Relaxed point defects in Li2Ni31O32 (Cmmm)

Each is one defect in a periodic cell, named by the atoms that it adds and removes. Nearby atoms may have rearranged, and its site needn't be the most stable one. Unless it was free, the lattice is the bulk crystal's, which may come from another functional.

One Ni vacancy (Li4Ni61O64), relaxed in r2SCAN+U:
129
Lattice="5.9798 5.9336 -8.3208 0 -11.8672 16.6416 -5.9798 -5.9345 -8.3214" pbc="T T T"
Ni -1.536 -4.466 -10.378
O -0.021 -2.965 -10.404
Li 0.821 -0.001 -8.784
O -1.503 -4.389 -8.324
Ni -0.013 -2.967 -8.322
O 1.553 -1.552 -8.335
Ni -4.508 -7.378 -6.28
Ni -1.534 -7.397 -6.265
Ni -4.51 -4.491 -6.273
Ni -1.535 -4.474 -6.266
Ni 1.464 -1.477 -6.258
O -3.011 -5.936 -6.211
O -0.024 -5.935 -6.245
Ni 1.473 -4.451 -6.244
O -0.029 -2.964 -6.241
Ni -1.537 -1.527 -6.193
O 2.973 0 -6.245
Ni 4.462 1.496 -6.231
Ni -3.013 -8.898 -4.16
O -4.504 -7.429 -4.177
O -1.515 -7.425 -4.167
Ni -3.011 -5.934 -4.173
Ni -0.027 -5.935 -4.167
O 1.474 -4.451 -4.159
O -1.516 -4.444 -4.168
Ni -0.019 -2.965 -4.158
Ni 2.964 -2.965 -4.163
O 1.471 -1.491 -4.162
Ni 2.964 -0.001 -4.154
O 4.463 1.49 -4.152
Ni 5.952 2.969 -4.164
O -2.998 -8.916 -2.101
O -0.016 -8.905 -2.082
Ni -4.482 -7.468 -2.121
Ni -1.511 -7.429 -2.087
Ni 1.463 -7.429 -2.087
O -3.017 -5.934 -2.071
O -0.022 -5.934 -2.081
Ni -1.512 -4.44 -2.087
Ni 1.463 -4.44 -2.088
O -0.017 -2.965 -2.083
Ni 4.443 -1.467 -2.056
Ni 1.476 -1.446 -2.055
O 2.969 0.002 -2.114
O 2.962 -2.973 -2.024
Ni 1.477 1.445 -2.048
Ni -2.997 -11.868 0.003
Li -0.186 -11.868 0.002
O -4.518 -10.399 0
O -1.54 -10.36 0.003
Ni -2.992 -8.924 0
Ni -0.021 -8.931 0.001
O -1.486 -7.422 0
O 1.465 -7.434 0.001
Ni -2.914 -5.935 0.016
Ni -0.036 -5.934 0
Ni 2.842 -5.933 -0.015
O -1.486 -4.446 0
O 1.467 -4.431 0
Ni -0.021 -2.937 -0.001
Ni 2.957 -2.95 0.005
O 1.597 -1.654 -0.003
O 4.474 -1.547 0.003
Li 2.99 0 -0.004
Ni 5.934 0 0.001
O 2.954 -2.962 2.032
Ni -1.504 -13.336 2.066
O -3.015 -11.868 2.084
O -0.014 -11.864 2.095
Ni -1.504 -10.4 2.068
O -3.013 -8.902 2.096
O -0.022 -8.904 2.083
Ni -1.518 -7.43 2.089
Ni 1.457 -7.426 2.086
O -0.023 -5.934 2.081
O 2.964 -5.935 2.069
Ni 1.457 -4.442 2.086
Ni 4.441 -4.409 2.128
O -0.021 -2.963 2.082
O 1.476 -10.373 4.143
O -4.505 -13.352 4.163
O -1.525 -13.354 4.172
Ni -3.012 -11.868 4.159
Ni -0.019 -11.869 4.154
O -1.526 -10.382 4.172
Ni -0.029 -8.902 4.158
Ni 2.967 -8.901 4.161
O -1.518 -7.424 4.169
O 1.473 -7.417 4.158
Ni -0.031 -5.934 4.168
Ni 2.963 -5.934 4.168
O 1.473 -4.45 4.158
O 4.451 -4.446 4.169
Ni 5.963 -2.97 4.164
Ni -1.511 -13.346 6.245
O -3.023 -11.867 6.248
O -0.022 -11.869 6.241
Ni -1.512 -10.387 6.245
Ni 1.495 -10.333 6.201
O -0.024 -8.903 6.24
O 2.98 -8.888 6.22
Ni 1.472 -7.41 6.245
O -0.027 -5.934 6.245
O 2.965 -5.934 6.241
Ni 1.473 -4.457 6.245
O -3.012 -14.828 6.297
Ni 4.483 -7.399 6.26
Ni 4.482 -4.469 6.262
O -4.383 -16.148 8.318
Ni -3.023 -14.852 8.321
O -1.69 -13.465 8.333
O -1.69 -10.27 8.335
O 1.553 -10.317 8.307
Ni -0.013 -8.902 8.321
Ni 2.987 -8.878 8.322
O 1.461 -7.403 8.321
O 4.44 -7.442 8.323
Li -0.875 -11.868 8.738
O -3.03 -14.84 10.349
O -0.066 -11.866 10.399
Ni 1.464 -10.391 10.384
O -0.028 -8.905 10.403
O 2.968 -8.898 10.417
Ni 1.473 -7.418 10.399
O -1.531 -13.356 12.489
Ni -0.021 -11.867 12.487
O 1.472 -10.377 12.48
Ni 2.964 -8.906 12.479
O -0.008 -11.871 14.549
